Relaxed structures: Pnma Na2S5(011) on P2/c InNbO4(110)

1 cell of Na2S5(011) on 3 of InNbO4(110), with [100] along [1-10]; the film is strained by +0.2% and −0.9% in the plane and +0.4% along its normal. The learned potential PET-MAD placed the film on the substrate, for up to three pairs of terminations. DFT then relaxed up to 6 Å on each side of the interface, with the rest of the substrate held and the rest of the film rigid, and the same atoms of each slab alone.

The interface (30 In, 32 Na, 30 Nb, 120 O and 80 S atoms), relaxed in r2SCAN+rVV10:
292
Lattice="-0.0866 7.5468 0 -15.4389 0 0 0 0 56" pbc="T T F"
O -14.157 1.048 7.169
O -9.011 1.048 7.169
O -3.864 1.048 7.169
O -13.682 4.556 7.226
O -8.536 4.556 7.226
O -3.389 4.556 7.226
In -13.899 6.582 7.799
In -8.753 6.582 7.799
In -3.607 6.582 7.799
Nb -14.167 2.817 7.879
Nb -9.021 2.817 7.879
Nb -3.875 2.817 7.879
O -10.737 3.191 8.281
O -5.59 3.191 8.281
O -0.444 3.191 8.281
O -12.041 7.212 8.422
O -6.895 7.212 8.422
O -1.748 7.212 8.422
O -13.293 2.551 9.51
O -8.146 2.551 9.51
O -3 2.551 9.51
O -14.914 6.237 9.601
O -9.767 6.237 9.601
O -4.621 6.237 9.601
Nb -11.437 7.186 10.143
Nb -6.291 7.186 10.143
Nb -1.145 7.186 10.143
In -11.458 3.42 10.219
In -6.312 3.42 10.219
In -1.166 3.42 10.219
O -10.622 1.367 10.4
O -5.476 1.367 10.4
O -0.329 1.367 10.4
O -12.386 5.285 10.425
O -7.24 5.285 10.425
O -2.094 5.285 10.425
O -12.998 0.002 11.215
O -7.852 0.002 11.215
O -2.705 0.002 11.215
O -14.811 3.933 11.281
O -9.665 3.933 11.281
O -4.519 3.933 11.281
In -14.01 1.82 11.506
In -8.863 1.82 11.506
In -3.717 1.82 11.506
Nb -14.018 5.631 11.492
Nb -8.872 5.631 11.492
Nb -3.726 5.631 11.492
O -10.49 6.615 12.01
O -5.344 6.615 12.01
O -0.197 6.615 12.01
O -12.247 2.847 12.174
O -7.101 2.847 12.174
O -1.954 2.847 12.174
O -13.266 5.521 13.214
O -8.119 5.521 13.214
O -2.973 5.521 13.214
O -14.976 1.754 13.367
O -9.83 1.754 13.367
O -4.684 1.754 13.367
Nb -11.449 2.767 13.882
Nb -6.303 2.767 13.882
Nb -1.157 2.767 13.882
In -11.493 6.555 13.87
In -6.346 6.555 13.87
In -1.2 6.555 13.87
O -12.403 0.854 14.121
O -7.257 0.854 14.121
O -2.11 0.854 14.121
O -10.693 4.478 14.088
O -5.546 4.478 14.088
O -0.4 4.478 14.088
O -13.069 3.097 14.969
O -7.922 3.097 14.969
O -2.776 3.097 14.969
O -14.866 7.02 15.003
O -9.719 7.02 15.003
O -4.573 7.02 15.003
Nb -14.022 1.184 15.209
Nb -8.876 1.184 15.209
Nb -3.73 1.184 15.209
In -14.066 4.943 15.221
In -8.919 4.943 15.221
In -3.773 4.943 15.221
O -10.495 2.197 15.724
O -5.349 2.197 15.724
O -0.203 2.197 15.724
O -12.293 5.977 15.877
O -7.146 5.977 15.877
O -2 5.977 15.877
O -13.266 1.089 16.929
O -8.119 1.089 16.929
O -2.973 1.089 16.929
O -15.063 4.869 17.082
O -9.916 4.869 17.082
O -4.77 4.869 17.082
In -11.493 2.123 17.585
In -6.346 2.123 17.585
In -1.2 2.123 17.585
Nb -11.536 5.882 17.598
Nb -6.39 5.882 17.598
Nb -1.243 5.882 17.598
O -10.693 0.046 17.804
O -5.546 0.046 17.804
O -0.4 0.046 17.804
O -12.49 3.969 17.837
O -7.343 3.969 17.837
O -2.197 3.969 17.837
O -14.866 2.589 18.718
O -9.719 2.589 18.718
O -4.573 2.589 18.718
O -13.155 6.212 18.685
O -8.009 6.212 18.685
O -2.863 6.212 18.685
In -14.066 0.511 18.937
In -8.919 0.511 18.937
In -3.773 0.511 18.937
Nb -14.109 4.299 18.924
Nb -8.963 4.299 18.924
Nb -3.816 4.299 18.924
O -10.582 5.312 19.439
O -5.436 5.312 19.439
O -0.289 5.312 19.439
O -12.293 1.545 19.593
O -7.146 1.545 19.593
O -2 1.545 19.593
O -13.325 4.213 20.633
O -8.192 4.213 20.632
O -3.011 4.21 20.613
O -15.066 0.438 20.815
O -9.931 0.43 20.813
O -4.782 0.459 20.811
Nb -11.53 1.415 21.313
Nb -6.411 1.429 21.327
Nb -1.264 1.431 21.314
In -11.543 5.219 21.314
In -6.422 5.24 21.296
In -1.263 5.289 21.273
O -10.74 3.107 21.536
O -5.614 3.123 21.506
O -0.473 3.141 21.528
O -12.563 7.051 21.603
O -7.43 7.07 21.574
O -2.283 7.101 21.561
O -13.164 1.766 22.402
O -8.045 1.781 22.382
O -2.863 1.785 22.405
O -14.941 5.721 22.429
O -4.658 5.704 22.405
In -3.809 3.646 22.548
O -9.806 5.701 22.457
In -14.144 3.625 22.599
In -8.963 3.654 22.631
Nb -14.191 7.434 22.664
Nb -9.027 7.422 22.706
Nb -3.942 7.428 22.68
O -0.313 0.879 23.218
O -7.154 4.56 23.25
O -2.026 4.667 23.2
O -10.64 0.792 23.252
O -5.501 0.817 23.262
O -12.31 4.467 23.271
O -13.591 7.351 24.428
O -8.358 7.424 24.395
O -3.219 7.37 24.354
O -4.487 3.768 24.477
O -9.732 3.797 24.573
O -14.848 3.915 24.575
Nb -6.196 4.249 24.849
Nb -1.178 4.367 24.83
Nb -11.489 4.072 24.911
In -1.375 0.664 24.992
In -11.621 0.381 25.061
In -6.446 0.532 25.2
O -1.853 2.763 25.461
O -12.028 2.416 25.623
O -6.814 2.634 25.584
O -6.116 5.944 25.609
O -1.039 6.021 25.727
O -11.764 5.708 25.798
Na -14.134 5.884 26.166
S -10.057 0.338 27.247
S -0.477 1.332 27.38
S -8.475 6.574 27.392
S -2.486 0.316 27.525
S -6.847 0.302 27.824
S -14.439 0.301 28.268
S -11.452 6.989 28.564
S -3.622 1.475 28.736
Na -8.713 2.129 29.211
S -6.658 4.056 29.431
S -14.415 4.28 29.383
Na -1.16 6.269 29.474
Na -4.969 6.258 29.739
Na -12.664 2.112 29.793
Na -1.115 2.63 30.039
Na -8.826 5.709 30.099
S -10.69 0.187 30.362
S -3.111 0.709 30.586
S -10.649 3.827 30.94
S -6.523 2.761 31.03
S -2.942 4.54 30.982
S -14.239 5.567 30.994
S -0.064 1.204 32.346
S -9.635 2.643 32.299
S -1.884 5.698 32.33
S -7.841 7.2 32.35
Na -3.977 2.393 32.526
Na -11.69 6.025 32.457
S -13.588 1.953 32.583
S -7.751 3.442 32.573
S -15.434 4.879 32.553
S -5.945 6.393 32.554
S -1.288 2.011 33.832
S -9.083 6.414 33.827
S -4.842 0.028 33.901
S -12.584 0.735 33.915
S -4.528 3.791 34.82
S -12.278 4.519 34.811
Na -6.754 1.888 34.9
Na -14.54 6.447 34.909
Na -10.539 2.293 35.149
Na -2.861 6.063 35.15
Na -14.327 2.694 35.398
Na -6.609 5.683 35.386
S -8.803 0.064 35.492
S -1.099 0.777 35.475
S -8.487 3.855 36.375
S -0.795 4.548 36.397
S -4.35 2.559 36.464
S -12.077 5.718 36.473
S -13.379 1.224 37.702
S -7.5 2.637 37.705
S -15.232 5.795 37.693
S -5.719 7.154 37.703
Na -1.762 2.285 37.82
Na -9.519 6.066 37.824
S -11.459 1.96 37.945
S -5.572 3.356 37.947
S -13.327 4.988 37.947
S -3.815 6.338 37.948
S -14.607 2.011 39.183
S -6.963 6.414 39.178
S -2.722 0.028 39.252
S -10.464 0.735 39.266
S -2.408 3.791 40.171
S -10.158 4.519 40.161
Na -4.634 1.888 40.251
Na -12.42 6.447 40.259
Na -8.419 2.293 40.5
Na -0.741 6.063 40.501
Na -12.206 2.694 40.749
Na -4.488 5.683 40.737
S -6.683 0.064 40.842
S -14.418 0.777 40.825
S -6.367 3.855 41.725
S -14.114 4.548 41.748
S -2.229 2.559 41.814
S -9.957 5.718 41.823
S -11.279 1.192 43.041
S -5.381 2.609 43.039
S -3.614 7.141 43.028
S -13.107 5.77 43.058
Na -15.135 2.291 43.221
Na -7.405 6.068 43.194
S -9.376 1.983 43.259
S -3.458 3.344 43.3
S -11.192 4.993 43.316
S -1.706 6.392 43.324
S -12.507 1.936 44.537
S -4.881 6.373 44.503
S -8.371 0.791 44.609
S -0.696 0.058 44.72
S -8.035 4.577 45.575
Na -2.68 1.911 45.685
S -0.38 3.808 45.662
Na -14.104 6.043 45.726
Na -10.21 6.442 45.668
Na -6.307 2.339 45.796
Na -10.061 2.734 46.002
S -4.686 0.018 46.158
S -12.269 0.719 46.201
Na -2.562 5.693 46.177
S -11.983 4.628 46.948
S -4.335 3.775 47.124
S -0.366 2.578 47.316
S -7.873 5.646 47.342
Na -13.155 2.532 48.019
S -11.045 5.614 48.515
S -3.435 2.709 48.614
S -9.151 4.801 48.712
S -1.533 3.42 48.845

The strained slab of Pnma Na2S5(011) alone (32 Na and 80 S atoms), relaxed in r2SCAN+rVV10:
112
Lattice="-0.0866 7.5468 0 -15.4389 0 0 0 0 35.84" pbc="T T F"
S -9.791 7.204 6.93
S -2.166 0.938 7.075
S -0.289 1.79 7.209
S -7.903 6.486 7.178
Na -13.603 6.311 7.678
S -3.436 1.823 8.43
S -10.975 6.336 8.435
S -6.925 0.028 8.679
S -14.744 0.85 8.79
Na -8.763 1.927 9.513
S -6.603 3.818 9.602
S -14.438 4.505 9.56
Na -1.288 6.503 9.696
Na -5.024 6.114 9.95
Na -12.654 2.289 10.014
S -10.909 0.047 10.087
Na -1.105 2.679 10.08
Na -8.637 5.693 10.065
S -3.229 0.789 10.222
S -10.57 3.842 11.057
S -2.931 4.549 11.126
S -14.254 5.774 11.194
S -6.49 2.608 11.252
S -0.107 1.252 12.438
S -9.629 2.591 12.418
S -7.887 7.163 12.441
S -1.924 5.76 12.46
Na -11.632 6.068 12.514
Na -3.932 2.29 12.554
S -13.628 1.996 12.724
S -7.736 3.367 12.735
S -15.455 4.99 12.694
S -5.997 6.346 12.695
S -1.329 2.01 13.933
S -9.123 6.413 13.928
S -4.882 0.026 14.002
S -12.624 0.734 14.016
S -4.568 3.79 14.921
S -12.319 4.517 14.911
Na -6.794 1.887 15.001
Na -14.58 6.446 15.009
Na -10.579 2.291 15.25
Na -2.901 6.061 15.251
Na -14.367 2.693 15.499
Na -6.649 5.681 15.487
S -8.844 0.063 15.592
S -1.139 0.776 15.575
S -8.527 3.853 16.475
S -0.835 4.546 16.497
S -4.39 2.557 16.565
S -12.117 5.717 16.573
S -13.419 1.223 17.802
S -7.54 2.635 17.805
S -15.273 5.794 17.794
S -5.76 7.152 17.804
Na -1.802 2.284 17.921
Na -9.559 6.065 17.925
S -11.5 1.958 18.046
S -5.612 3.354 18.047
S -13.367 4.986 18.048
S -3.855 6.336 18.049
S -14.647 2.01 19.284
S -7.003 6.413 19.278
S -2.762 0.026 19.353
S -10.504 0.734 19.367
S -2.448 3.79 20.272
S -10.198 4.517 20.262
Na -4.674 1.887 20.352
Na -12.46 6.446 20.36
Na -8.459 2.291 20.601
Na -0.781 6.061 20.602
Na -12.247 2.693 20.849
Na -4.528 5.681 20.837
S -6.723 0.063 20.943
S -14.458 0.776 20.926
S -6.407 3.853 21.826
S -14.154 4.546 21.848
S -2.27 2.557 21.915
S -9.997 5.717 21.924
S -11.319 1.19 23.142
S -5.421 2.607 23.14
S -3.654 7.139 23.129
S -13.147 5.769 23.159
Na -15.176 2.29 23.321
Na -7.446 6.067 23.294
S -9.416 1.981 23.36
S -3.498 3.343 23.401
S -11.232 4.991 23.417
S -1.746 6.39 23.425
S -12.547 1.935 24.638
S -4.921 6.371 24.604
S -8.411 0.79 24.71
S -0.736 0.056 24.821
S -8.076 4.575 25.676
Na -2.72 1.91 25.786
S -0.42 3.807 25.763
Na -14.144 6.041 25.827
Na -10.25 6.441 25.768
Na -6.348 2.337 25.896
Na -10.101 2.732 26.103
S -4.726 0.016 26.259
S -12.309 0.718 26.302
Na -2.603 5.691 26.278
S -12.023 4.626 27.049
S -4.375 3.774 27.225
S -0.406 2.576 27.417
S -7.914 5.645 27.443
Na -13.195 2.531 28.12
S -11.085 5.612 28.616
S -3.476 2.708 28.715
S -9.191 4.8 28.813
S -1.573 3.418 28.946
